Relaxed structures from a DFT study of interstitial H near the interface of amorphous Al2O3 on amorphous InGa3Zn2O8

They can include metastable forms and reference structures, such as a clean host or a free molecule. Learned potentials proposed many of the starting structures, and made any amorphous part.

A periodic cell (Al52Ga30HIn10O158Zn20, charge -1), relaxed in r2SCAN:
271
Lattice="11 0 0 0 11 0 0 0 25.3497" pbc="T T T"
Ga 8.325 3.922 0.187
O 7.754 9.399 0.272
O 0.213 9.92 0.283
In 2.479 3.946 0.473
Zn 3.536 0.73 0.597
Zn 7.066 0.181 0.721
O 5.514 7.254 0.723
Ga 5.483 5.284 0.994
Ga 3.381 7.418 1.035
Ga 9.508 9.101 0.992
O 8.839 5.544 1.082
O 5.677 3.227 1.23
O 3.627 5.53 1.168
In 10.906 6.184 1.236
O 1.446 7.736 1.186
O 3.278 10.059 1.506
O 9.062 2.961 1.596
O 0.282 0.964 1.745
H 7.491 1.443 1.652
O 2.901 2.265 1.659
Zn 10.966 2.857 1.709
Zn 1.454 9.708 1.888
O 0.818 4.467 2.298
O 8.92 10.399 2.306
O 9.825 7.748 2.362
O 5.768 0.021 2.486
Ga 6.142 1.951 2.503
O 5.929 5.571 2.825
Zn 8.218 6.356 2.767
O 3.854 7.935 2.844
Ga 4.21 10.064 3.102
Ga 10.26 0.315 3.159
Zn 8.658 3.607 3.304
O 7.196 7.93 3.259
Ga 2.869 1.941 3.45
Ga 5.512 7.318 3.469
O 0.409 9.795 3.571
In 7.256 9.928 3.665
O 4.679 2.474 3.796
Zn 4.764 4.486 3.856
O 0.997 6.689 3.861
O 2.979 0.195 3.99
O 7.245 2.361 3.984
Ga 10.743 8.029 3.959
Ga 1.294 4.781 4.055
O 9.992 1.81 4.264
O 8.69 5.193 4.299
Zn 2.787 7.155 4.464
O 5.303 9.541 4.542
O 1.748 2.821 4.567
O 3.099 5.103 4.657
Zn 1.689 10.296 5.034
O 8.683 10.625 5.022
Ga 8.337 1.469 5.247
O 4.851 7.137 5.219
Ga 5.554 2.388 5.476
O 5.944 4.208 5.587
O 10.184 7.976 5.681
O 2.559 8.681 5.714
Zn 10.777 2.809 5.83
O 0.545 4.63 5.792
O 6.661 1.05 6.093
Ga 4.402 8.805 6.092
In 7.858 4.929 6.228
Zn 4.859 5.713 6.422
O 8.796 2.812 6.511
In 2.487 3.801 6.497
Zn 10.816 6.256 6.639
O 0.565 10.361 6.594
O 4.108 2.374 6.683
In 9.274 9.568 6.769
O 4.559 10.405 7.096
O 7.221 9.138 7.297
O 1.013 2.4 7.441
Ga 6.354 10.74 7.386
O 9.24 5.684 7.495
Ga 1.106 8.685 7.453
O 6.372 5.965 7.628
O 1.354 6.901 7.629
Zn 1.621 0.513 7.718
O 3.691 4.992 7.767
O 4.283 8.008 7.929
O 8.955 0.252 8.135
Ga 4.511 1.886 8.407
O 10.339 8.801 8.419
In 8.1 2.19 8.502
O 6.191 1.126 8.686
Zn 2.97 6.63 8.709
O 2.07 9.581 8.749
In 6.275 7.786 8.786
Ga 3.923 9.754 8.803
O 3.193 0.776 8.946
Ga 5.531 4.78 8.953
O 7.21 3.974 9.097
Ga 0.432 2.711 9.199
Zn 8.862 5.128 9.284
O 9.719 3.219 9.54
O 4.596 3.241 9.662
O 5.568 9.666 9.715
O 0.271 0.902 9.821
O 1.683 3.919 9.823
Ga 9.673 7.87 9.823
Ga 9.639 10.941 9.843
O 7.93 7.26 9.928
O 4.972 6.239 9.962
Zn 1.905 0.024 10.32
O 10.222 6.218 10.365
Zn 6.356 0.24 10.574
O 8.245 1.015 10.601
O 2.339 6.882 10.713
Ga 3.163 3.298 10.795
O 9.839 9.442 10.967
In 0.876 5.37 11.198
O 3.026 9.799 11.242
O 2.5 1.74 11.531
In 9.191 2.631 11.661
Zn 7.831 6.343 11.706
Ga 4.369 6.398 11.709
Ga 2.235 8.322 11.926
O 5.341 1.046 12.041
O 3.537 4.658 12.022
O 0.038 3.542 12.067
O 8.223 4.492 12.122
O 6.052 6.941 12.362
Zn 3.679 0.199 12.461
O 10.297 1.073 12.814
Ga 1.077 1.557 12.753
Ga 9.851 9.098 12.821
O 3.522 7.52 13.017
O 8.494 7.841 12.971
O 0.649 8.34 12.979
O 0.73 5.653 13.304
Ga 6.199 1.891 13.387
O 1.976 0.037 13.456
Ga 6.719 8.254 13.503
O 8.043 2.142 13.614
O 5.999 3.701 13.661
Al 0.175 4.077 13.831
Al 7.841 4.118 13.806
Zn 4.119 4.162 13.752
O 6.574 10.05 13.759
O 1.369 2.781 14.043
Al 0.744 7.083 14.27
O 9.716 10.03 14.412
Ga 9.457 0.957 14.562
O 9.553 4.062 14.579
O 7.506 5.628 14.777
Al 3.772 7.54 14.838
O 4.214 5.73 15.012
O 5.533 1.385 15.102
O 5.786 7.638 15.085
O 3.407 9.343 15.103
Al 2.038 10.5 15.109
O 2.117 6.858 15.297
O 10.36 7.305 15.306
Al 6.49 10.862 15.29
O 3.322 3.458 15.5
Al 5.891 5.814 15.61
Al 8.799 6.517 15.694
Al 1.513 2.535 15.81
Al 2.561 5.165 15.848
O 8.082 0.393 15.895
O 10.56 1.932 15.884
O 0.858 4.324 15.869
Al 9.979 9.02 15.922
O 2.33 0.973 16.028
O 0.71 9.689 16.016
Al 4.827 2.723 16.148
O 8.302 8.232 16.085
Al 9.85 3.599 16.363
O 5.854 4.152 16.469
O 5.778 9.834 16.508
Al 6.628 8.241 16.726
Al 4.11 9.401 16.746
O 8.151 2.905 16.945
O 9.035 5.219 16.916
O 4.11 7.684 17.014
O 6.722 6.401 17.172
Al 7.369 4.457 17.356
Al 8.033 1.24 17.456
O 4.387 1.977 17.646
O 2.657 5.336 17.597
O 2.954 10.236 17.656
O 1.63 2.606 17.752
Al 1.201 9.665 17.751
Al 2.761 1.063 17.903
Al 2.934 7.011 18.139
O 10.263 9.159 18.084
O 10.405 3.517 18.176
O 1.477 8 18.217
O 6.609 0.654 18.323
Al 1.265 4.381 18.315
O 9.436 0.854 18.462
Al 10.998 1.844 18.498
O 6.919 8.575 18.457
O 0.971 0.258 18.559
O 0.196 5.781 18.557
Al 9.543 5.106 18.939
Al 7.32 6.87 18.927
Al 10.827 7.484 18.934
O 7.585 4.822 19.078
O 9.068 6.911 19.071
Al 5.211 1.598 19.202
Al 9.523 10.285 19.322
Al 6.446 10.097 19.382
O 4.784 9.398 19.633
O 3.473 0.987 19.658
O 3.532 6.839 19.774
O 1.943 4.301 20.049
O 6.025 2.957 20.12
O 6.029 6.486 20.09
O 0.531 1.949 20.219
O 8.033 10.132 20.214
Al 1.037 0.2 20.456
Al 6.199 4.742 20.525
O 5.782 0.503 20.619
Al 4.968 7.88 20.636
O 2.164 9.803 20.581
O 9.861 4.745 20.663
O 0.26 7.55 20.653
Al 3.847 10.52 20.669
Al 2.998 5.542 20.82
O 10.502 10.356 20.752
Al 1.347 3.092 21.22
O 4.418 4.633 21.39
Al 6.63 1.866 21.481
Al 0.104 5.89 21.535
Al 1.78 8.213 21.531
O 6.313 8.659 21.583
O 8.308 2.403 21.945
O 1.864 6.313 21.923
O 3.645 8.279 21.873
Al 7.671 9.638 21.883
O 7.228 4.923 22.034
Al 8.927 4.28 22.135
O 1.039 0.455 22.247
O 2.717 2.486 22.219
O 0.496 4.054 22.389
O 3.968 0.001 22.488
Al 10.667 10.23 22.585
Al 4.156 3.415 22.658
O 9.809 6.124 22.721
O 9.143 9.115 22.721
O 5.629 2.459 22.831
O 7.168 0.163 22.853
Al 2.506 0.872 23.014
O 0.854 8.877 23.033
Al 6.591 5.815 23.442
O 5.029 6.461 23.382
Al 8.496 1.454 23.471
Al 4.216 7.966 23.487
Al 5.441 10.865 23.5
Al 9.266 7.529 23.553
O 9.986 0.535 23.86
O 9.325 3.864 23.906
O 7.59 7.168 24.028
Al 0.082 3.989 24.069
O 5.405 9.201 24.124
O 4.035 3.478 24.422
O 2.889 8.043 24.632
O 2.096 0.576 24.659
O 7.546 2.171 24.762
Al 5.754 2.705 24.776
O 6.594 4.654 24.833
Al 1.062 8.423 24.791
O 5.286 0.861 24.98
O 0.933 5.202 24.998
O 10.262 7.746 25.002
O 0.537 2.612 25.071
Al 6.57 8.221 25.056
Al 0.384 0.767 25.227

A periodic cell (Al52Ga30HIn10O158Zn20, charge -1), relaxed in r2SCAN:
271
Lattice="11 0 0 0 11 0 0 0 25.3497" pbc="T T T"
Ga 8.355 3.921 0.2
O 0.302 9.986 0.319
O 7.948 9.323 0.373
H 9.878 0.94 0.524
In 2.529 3.917 0.464
Zn 3.534 0.699 0.613
O 5.649 7.204 0.751
Ga 5.544 5.259 0.966
Ga 3.403 7.374 1.023
Ga 9.64 9.098 0.996
Zn 8.233 0.898 1.058
O 8.978 5.441 1.149
O 5.789 3.214 1.2
O 3.682 5.503 1.169
O 1.516 7.72 1.187
In 0.022 6.173 1.25
O 3.002 2.29 1.653
Zn 10.91 2.67 1.698
O 8.929 2.821 1.654
O 3.261 10.166 1.749
Zn 1.367 10.107 1.984
O 6.561 0.469 2.075
O 0.736 4.374 2.312
O 9.186 10.514 2.341
O 9.898 7.752 2.352
O 0.714 1.079 2.551
Ga 5.954 2.088 2.619
O 5.97 5.48 2.82
Zn 8.334 6.386 2.754
O 3.952 7.845 2.788
O 7.29 7.958 3.155
Ga 2.446 1.824 3.342
Zn 8.651 3.651 3.341
Ga 5.641 7.259 3.338
In 7.332 9.998 3.347
Ga 3.86 9.839 3.451
Ga 10.306 0.318 3.592
O 4.557 2.481 3.824
Zn 4.699 4.483 3.844
O 0.439 9.742 3.763
O 0.948 6.651 3.858
O 7.199 2.469 3.982
Ga 10.729 8.015 3.986
Ga 1.236 4.749 4.062
O 2.934 0.308 4.233
O 8.692 5.238 4.335
Zn 2.781 7.112 4.285
O 5.472 9.775 4.334
O 9.895 1.96 4.449
O 1.742 2.941 4.601
O 3.094 5.208 4.681
O 8.693 10.718 4.95
O 3.025 8.84 5.071
O 5.249 7.202 5.184
Zn 1.712 10.258 5.229
Ga 8.202 1.558 5.284
Ga 5.385 2.397 5.506
O 5.812 4.219 5.63
O 10.021 7.977 5.665
O 0.495 4.709 5.838
Zn 10.568 3.009 5.986
Ga 4.716 8.833 5.954
O 6.573 1.121 6.136
In 7.714 4.997 6.206
Zn 4.736 5.817 6.367
In 2.414 3.837 6.498
O 8.622 2.908 6.604
Zn 10.697 6.309 6.618
O 3.979 2.391 6.736
In 9.073 9.542 6.689
O 0.562 10.287 6.731
O 4.537 10.411 6.988
O 7.039 9.129 7.182
Ga 6.305 10.8 7.439
O 0.893 2.48 7.47
O 9.12 5.733 7.495
O 1.271 7.038 7.522
O 6.256 5.966 7.649
Zn 1.481 0.633 7.726
O 3.593 5.073 7.747
O 4.202 8.013 7.793
Ga 0.818 8.738 7.811
O 8.742 0.233 8.09
Ga 4.387 1.896 8.44
O 10.07 8.885 8.506
In 7.964 2.237 8.553
Ga 3.835 9.742 8.646
O 6.071 1.169 8.734
Zn 2.849 6.692 8.7
In 6.146 7.786 8.768
O 3.095 0.695 8.863
Ga 5.388 4.811 8.941
O 2.02 9.448 8.958
Ga 0.333 2.728 9.243
O 7.069 4.01 9.206
Zn 8.718 5.136 9.26
O 9.619 3.227 9.57
O 5.48 9.7 9.603
O 0.206 0.855 9.715
O 4.442 3.272 9.651
O 1.573 3.953 9.849
Ga 9.544 10.916 9.774
Ga 9.472 7.911 9.944
O 4.828 6.286 9.97
O 7.748 7.325 9.989
Zn 1.875 10.996 10.338
O 10.024 6.231 10.392
Zn 6.265 0.225 10.576
O 8.179 1.002 10.58
O 2.087 6.903 10.635
Ga 3.047 3.341 10.829
O 9.765 9.477 11.011
In 0.707 5.393 11.2
O 2.997 9.8 11.325
O 2.422 1.726 11.482
In 9.142 2.592 11.688
Zn 7.837 6.295 11.735
Ga 4.43 6.353 11.767
Ga 2.195 8.284 11.88
O 3.535 4.655 12.048
O 5.301 1.031 12.063
O 10.986 3.523 12.084
O 8.197 4.455 12.155
O 6.077 6.89 12.418
Zn 3.651 0.181 12.506
O 10.275 1.038 12.816
Ga 1.047 1.542 12.763
Ga 9.853 9.111 12.861
O 3.496 7.469 12.969
O 8.514 7.822 12.978
O 0.633 8.338 12.99
O 0.662 5.652 13.301
Ga 6.185 1.862 13.403
O 1.953 0.052 13.482
Ga 6.753 8.231 13.537
O 8.028 2.108 13.627
O 5.988 3.67 13.691
Zn 4.107 4.122 13.769
Al 7.83 4.088 13.84
O 6.592 10.031 13.766
Al 0.167 4.065 13.857
O 1.389 2.78 14.024
Al 0.73 7.078 14.274
O 9.724 10.016 14.46
Ga 9.46 0.933 14.584
O 9.541 4.026 14.597
O 7.507 5.605 14.797
Al 3.771 7.509 14.799
O 4.221 5.709 15.007
O 5.532 1.356 15.117
O 5.788 7.616 15.092
O 3.427 9.313 15.074
Al 2.054 10.477 15.114
O 2.123 6.833 15.27
O 10.37 7.283 15.339
Al 6.503 10.841 15.302
O 3.327 3.438 15.513
Al 5.891 5.797 15.63
Al 8.806 6.494 15.709
Al 1.53 2.518 15.8
O 0.859 4.309 15.833
Al 2.559 5.15 15.849
O 8.087 0.384 15.904
O 10.579 1.915 15.878
O 2.35 0.956 16.022
Al 9.997 8.993 15.972
O 0.743 9.648 16.007
O 8.303 8.209 16.076
Al 4.837 2.705 16.16
Al 9.86 3.578 16.377
O 5.86 4.135 16.491
O 5.795 9.804 16.512
Al 6.646 8.218 16.74
Al 4.131 9.358 16.721
O 9.053 5.199 16.928
O 8.162 2.889 16.952
O 4.12 7.649 17.016
O 6.739 6.382 17.186
Al 7.385 4.442 17.37
Al 8.048 1.226 17.466
O 2.662 5.312 17.597
O 2.985 10.202 17.63
O 4.397 1.951 17.652
O 1.648 2.592 17.74
Al 1.237 9.63 17.734
Al 2.777 1.031 17.888
O 10.269 9.129 18.035
Al 2.95 6.984 18.148
O 10.421 3.487 18.184
O 1.488 7.968 18.21
O 6.628 0.629 18.321
O 9.465 0.83 18.448
Al 1.297 4.346 18.351
O 1.014 0.235 18.515
Al 0.026 1.818 18.499
O 6.973 8.561 18.461
O 0.224 5.742 18.578
Al 7.356 6.854 18.939
Al 9.568 5.075 18.962
Al 10.862 7.446 18.952
O 7.625 4.8 19.09
O 9.104 6.889 19.088
Al 5.223 1.57 19.201
Al 9.548 10.254 19.292
Al 6.485 10.077 19.392
O 4.835 9.358 19.635
O 3.474 0.938 19.659
O 3.539 6.815 19.782
O 6.042 2.939 20.102
O 1.983 4.252 20.068
O 6.046 6.453 20.069
O 0.588 1.906 20.205
O 8.078 10.123 20.224
Al 1.149 0.155 20.401
Al 6.231 4.723 20.537
O 2.237 9.717 20.54
O 5.8 0.486 20.605
Al 5.006 7.842 20.641
O 9.897 4.717 20.685
O 0.314 7.502 20.668
O 10.605 10.291 20.657
Al 3.901 10.473 20.673
Al 3.034 5.504 20.827
Al 1.405 3.022 21.243
O 4.465 4.621 21.383
Al 6.636 1.856 21.466
Al 1.859 8.155 21.539
Al 0.148 5.846 21.556
O 6.368 8.596 21.572
O 8.313 2.383 21.942
O 1.907 6.254 21.944
O 3.713 8.212 21.901
Al 7.716 9.58 21.888
O 7.279 4.923 22.031
O 1.173 0.387 22.179
O 2.799 2.456 22.239
Al 8.958 4.238 22.151
O 0.525 3.968 22.407
Al 10.744 10.139 22.452
O 4.046 10.915 22.479
Al 4.215 3.431 22.678
O 9.219 9.039 22.655
O 7.186 0.109 22.839
O 5.703 2.497 22.827
O 9.885 6.069 22.771
Al 2.61 0.818 23.009
O 0.94 8.853 23.034
Al 8.485 1.353 23.409
O 5.084 6.407 23.416
O 10.037 0.475 23.544
Al 6.668 5.816 23.457
Al 4.334 7.944 23.514
Al 9.354 7.503 23.577
Al 5.49 10.818 23.573
O 9.348 3.817 23.933
O 7.676 7.154 24.046
Al 0.108 3.961 24.087
O 5.531 9.155 24.168
O 4.107 3.544 24.429
O 2.071 0.562 24.631
O 3.001 8.096 24.658
O 7.595 2.037 24.804
Al 5.758 2.62 24.775
O 6.699 4.638 24.834
Al 1.163 8.454 24.827
Al 0.27 0.747 24.921
O 5.093 0.93 24.861
O 0.999 5.152 25
O 10.394 7.75 24.996
O 0.533 2.567 25.109
Al 6.727 8.236 25.147

A periodic cell (Al52Ga30HIn10O158Zn20, charge -1), relaxed in r2SCAN:
271
Lattice="11 0 0 0 11 0 0 0 25.3497" pbc="T T T"
Ga 8.329 3.933 0.171
O 0.351 10.142 0.28
In 2.563 3.927 0.489
Zn 3.607 0.689 0.639
O 5.512 7.206 0.76
O 7.752 9.034 0.872
Zn 8.082 0.931 0.969
Ga 5.506 5.267 1.004
Ga 3.405 7.396 1.028
Ga 9.587 9.121 1.039
O 1.493 7.714 1.145
O 5.712 3.236 1.194
O 9.003 5.384 1.21
O 3.641 5.51 1.22
In 0.023 6.176 1.281
O 2.961 2.271 1.641
O 8.95 2.711 1.567
Zn 10.931 2.688 1.739
O 3.242 10.148 1.722
O 6.487 0.486 2.048
Zn 1.349 10.252 1.994
O 9.234 10.624 2.231
O 0.723 4.381 2.347
O 9.898 7.76 2.386
O 0.694 1.11 2.599
Ga 5.914 2.109 2.618
O 5.944 5.494 2.845
Zn 8.344 6.357 2.797
O 3.932 7.841 2.815
In 7.332 9.89 3.111
Zn 8.693 3.568 3.286
Ga 2.457 1.852 3.367
Ga 5.627 7.266 3.411
O 7.333 7.856 3.426
Ga 3.848 9.814 3.432
Ga 10.265 0.322 3.615
O 4.516 2.493 3.827
O 0.425 9.763 3.755
O 7.175 2.477 3.948
Zn 4.68 4.499 3.877
O 0.967 6.664 3.864
Ga 10.752 8.027 3.998
Ga 1.224 4.763 4.09
O 2.939 0.303 4.199
O 5.491 9.721 4.25
O 8.716 5.143 4.321
Zn 2.794 7.118 4.349
O 9.846 1.981 4.44
O 1.718 2.943 4.624
O 3.07 5.201 4.717
O 8.675 10.701 4.853
O 3.028 8.866 5.093
Ga 8.145 1.53 5.249
O 5.162 7.185 5.227
Zn 1.713 10.277 5.218
Ga 5.338 2.375 5.517
O 5.78 4.197 5.644
O 10.049 7.987 5.681
O 0.466 4.714 5.852
Ga 4.755 8.87 5.941
Zn 10.524 3.018 5.979
O 6.534 1.097 6.115
In 7.698 4.958 6.17
Zn 4.705 5.798 6.414
In 2.378 3.846 6.524
O 8.58 2.882 6.595
Zn 10.668 6.304 6.637
In 8.988 9.516 6.613
O 3.935 2.388 6.741
O 0.538 10.324 6.701
O 4.54 10.425 6.984
O 6.964 9.092 7.112
O 0.862 2.483 7.461
O 9.073 5.729 7.473
O 1.215 7.063 7.542
Ga 6.317 10.799 7.483
Zn 1.479 0.643 7.706
O 6.239 5.936 7.664
O 3.543 5.079 7.779
O 4.177 8.018 7.825
Ga 0.766 8.775 7.774
O 8.605 0.194 8.041
Ga 4.362 1.904 8.443
O 10.013 8.954 8.497
In 7.943 2.249 8.55
Ga 3.815 9.749 8.629
O 6.05 1.207 8.732
Zn 2.809 6.718 8.696
In 6.121 7.773 8.762
O 3.078 0.696 8.863
O 1.985 9.464 8.925
Ga 5.385 4.806 8.977
Ga 0.312 2.718 9.235
Zn 8.691 5.145 9.248
O 7.06 4.008 9.259
O 9.603 3.229 9.559
O 5.503 9.735 9.552
O 0.165 0.836 9.667
O 4.422 3.275 9.659
Ga 9.515 10.868 9.697
O 1.551 3.943 9.842
Ga 9.459 7.918 9.929
O 4.837 6.286 9.991
O 7.734 7.33 9.979
Zn 1.835 10.984 10.316
O 10.02 6.237 10.35
O 8.185 0.988 10.545
Zn 6.267 0.243 10.566
O 2.074 6.9 10.631
Ga 3.023 3.342 10.831
O 9.757 9.473 11
In 0.687 5.393 11.184
O 2.986 9.798 11.294
O 2.399 1.717 11.466
In 9.135 2.578 11.671
Zn 7.827 6.291 11.726
Ga 4.429 6.347 11.779
Ga 2.193 8.282 11.87
O 5.298 1.03 12.059
O 10.976 3.518 12.072
O 3.523 4.65 12.052
O 8.207 4.456 12.152
O 6.077 6.886 12.428
Zn 3.642 0.179 12.474
O 10.275 1.038 12.816
Ga 1.046 1.535 12.764
Ga 9.852 9.111 12.849
O 3.494 7.473 12.966
O 8.517 7.817 12.972
O 0.634 8.337 12.98
O 0.654 5.648 13.287
Ga 6.182 1.86 13.402
O 1.959 0.047 13.474
Ga 6.761 8.229 13.538
O 8.027 2.105 13.613
O 5.989 3.668 13.688
Al 0.159 4.059 13.837
Zn 4.109 4.118 13.769
Al 7.835 4.084 13.833
O 6.599 10.03 13.767
O 1.388 2.782 14.02
Al 0.734 7.074 14.259
O 9.73 10.013 14.451
Ga 9.466 0.933 14.58
O 9.544 4.021 14.593
O 7.512 5.601 14.794
Al 3.774 7.506 14.799
O 4.228 5.706 15.004
O 5.537 1.357 15.12
O 5.798 7.613 15.093
O 3.434 9.312 15.068
Al 2.063 10.476 15.108
O 2.125 6.825 15.257
O 10.38 7.281 15.329
Al 6.51 10.842 15.301
O 3.33 3.437 15.514
Al 5.898 5.793 15.629
Al 8.819 6.488 15.696
Al 1.53 2.516 15.797
O 0.857 4.306 15.843
Al 2.56 5.147 15.845
O 8.097 0.387 15.896
O 10.588 1.916 15.881
O 2.36 0.957 16.016
Al 10.007 8.989 15.959
O 0.75 9.65 16.002
O 8.314 8.204 16.065
Al 4.843 2.707 16.163
Al 9.876 3.59 16.379
O 5.871 4.134 16.494
O 5.805 9.801 16.51
Al 6.66 8.214 16.73
Al 4.14 9.355 16.713
O 8.177 2.894 16.945
O 9.066 5.206 16.923
O 4.12 7.645 16.998
O 6.748 6.378 17.188
Al 7.403 4.447 17.367
Al 8.063 1.232 17.455
O 2.659 5.314 17.592
O 2.994 10.198 17.622
O 4.404 1.956 17.659
O 1.653 2.591 17.736
Al 1.243 9.626 17.728
Al 2.787 1.029 17.881
O 10.278 9.127 18.035
Al 2.956 6.986 18.137
O 10.425 3.49 18.201
O 1.489 7.959 18.195
O 6.641 0.633 18.302
Al 1.297 4.346 18.346
O 9.475 0.832 18.442
O 6.999 8.562 18.447
O 1.027 0.236 18.504
Al 0.036 1.818 18.494
O 0.224 5.734 18.616
Al 7.37 6.857 18.935
Al 9.573 5.068 19.013
Al 10.869 7.446 18.957
O 7.644 4.788 19.094
O 9.114 6.884 19.112
Al 5.243 1.573 19.204
Al 9.562 10.258 19.285
Al 6.5 10.079 19.361
O 4.858 9.336 19.61
O 3.481 0.923 19.655
O 3.554 6.822 19.767
O 6.072 2.923 20.123
O 1.99 4.255 20.056
O 6.069 6.451 20.068
O 0.6 1.906 20.201
O 8.088 10.119 20.211
Al 1.185 0.162 20.383
Al 6.241 4.717 20.539
O 2.249 9.706 20.515
O 5.817 0.466 20.581
Al 5.019 7.831 20.639
O 10.629 10.313 20.643
Al 3.922 10.445 20.643
O 0.325 7.523 20.667
O 9.874 4.72 20.762
Al 3.033 5.514 20.803
Al 1.411 3.034 21.23
O 4.478 4.652 21.351
Al 6.645 1.81 21.503
Al 1.864 8.161 21.535
Al 0.144 5.878 21.601
O 6.369 8.591 21.579
O 1.921 6.259 21.935
O 3.716 8.226 21.89
Al 7.701 9.596 21.87
O 8.319 2.3 22.016
O 7.281 4.904 22.049
Al 8.893 4.073 22.139
O 1.249 0.382 22.168
O 2.844 2.481 22.167
O 0.561 3.934 22.443
Al 10.755 10.156 22.42
O 4.099 10.896 22.443
Al 4.222 3.476 22.645
O 9.203 9.12 22.673
O 7.149 0.112 22.829
O 5.668 2.505 22.805
Al 2.713 0.86 22.923
O 10.018 6.22 22.86
O 0.935 8.877 23.038
O 5.109 6.443 23.384
O 10.148 0.543 23.478
Al 6.697 5.857 23.461
Al 4.329 7.962 23.508
Al 8.46 1.236 23.576
Al 9.359 7.591 23.6
Al 5.491 10.809 23.583
O 9.333 3.936 23.909
Al 0.074 3.916 24.1
O 7.677 7.227 24.067
O 5.534 9.162 24.199
O 4.091 3.587 24.398
O 2.229 0.695 24.564
Al 0.467 0.734 24.709
O 7.517 2.273 24.735
Al 5.718 2.665 24.749
O 2.996 8.134 24.651
Al 1.162 8.518 24.839
O 5.126 0.947 24.852
O 6.684 4.764 24.893
H 8.586 0.098 25.036
O 0.316 2.45 25.132
O 0.977 5.054 25.057
O 10.333 7.914 25.053
Al 6.651 8.188 25.209
